Relaxed crystal structures

Tb4N2Se3 (C2/m), relaxed in r2SCAN+rVV10:
{"group": "C2/m", "cell": {"a": 13.294, "b": 3.927, "c": 10.283, "beta": 129.89}, "sites": [["Tb", "4i", 0.2448, 0, 0.3608], ["Tb", "4i", 0.4417, 0, 0.1502], ["N", "4i", 0.3515, 0, 0.6384], ["Se", "2a", 0, 0, 0], ["Se", "4i", 0.164, 0, 0.7696]]}

NaZrNSe (Pmmn), relaxed in r2SCAN+rVV10:
{"group": "Pmmn", "origin": 1, "cell": {"a": 4.243, "b": 3.663, "c": 9.539}, "sites": [["Zr", "2b", 0, 0.5, 0.0862], ["N", "2a", 0, 0, 0.9646], ["Se", "2a", 0, 0, 0.309], ["Na", "2a", 0, 0, 0.6187]]}

LiZrNSe (Pmmn), relaxed in r2SCAN+rVV10:
{"group": "Pmmn", "origin": 1, "cell": {"a": 4.141, "b": 3.61, "c": 9.138}, "sites": [["Zr", "2b", 0, 0.5, 0.0944], ["N", "2a", 0, 0, 0.9641], ["Se", "2a", 0, 0, 0.3281], ["Li", "2a", 0, 0, 0.6101]]}

LiZrNSe (Pmmn), relaxed in r2SCAN+rVV10:
{"group": "Pmmn", "origin": 1, "cell": {"a": 4.184, "b": 3.692, "c": 8.927}, "sites": [["Zr", "2b", 0, 0.5, 0.0948], ["N", "2a", 0, 0, 0.9684], ["Se", "2a", 0, 0, 0.331], ["Li", "2b", 0, 0.5, 0.5241]]}

LiHfNSe (Pmmn), relaxed in r2SCAN+rVV10:
{"group": "Pmmn", "origin": 1, "cell": {"a": 4.151, "b": 3.565, "c": 8.972}, "sites": [["Hf", "2b", 0, 0.5, 0.0927], ["N", "2a", 0, 0, 0.9597], ["Se", "2a", 0, 0, 0.3273], ["Li", "2a", 0, 0, 0.6167]]}

LiTiNSe (Pmmn), relaxed in r2SCAN+rVV10:
{"group": "Pmmn", "origin": 1, "cell": {"a": 4.006, "b": 3.389, "c": 8.415}, "sites": [["Ti", "2b", 0, 0.5, 0.082], ["N", "2a", 0, 0, 0.9493], ["Se", "2a", 0, 0, 0.3208], ["Li", "2a", 0, 0, 0.6365]]}

Hf2N2Se (Immm), relaxed in r2SCAN+rVV10:
{"group": "Immm", "cell": {"a": 4.111, "b": 3.565, "c": 11.824}, "sites": [["Hf", "4j", 0.5, 0, 0.3225], ["N", "4i", 0, 0, 0.2755], ["Se", "2a", 0, 0, 0]]}

Ti2N2Se (Immm), relaxed in r2SCAN+rVV10:
{"group": "Immm", "cell": {"a": 3.937, "b": 3.339, "c": 11.064}, "sites": [["Ti", "4j", 0.5, 0, 0.3171], ["N", "4i", 0, 0, 0.2818], ["Se", "2a", 0, 0, 0]]}
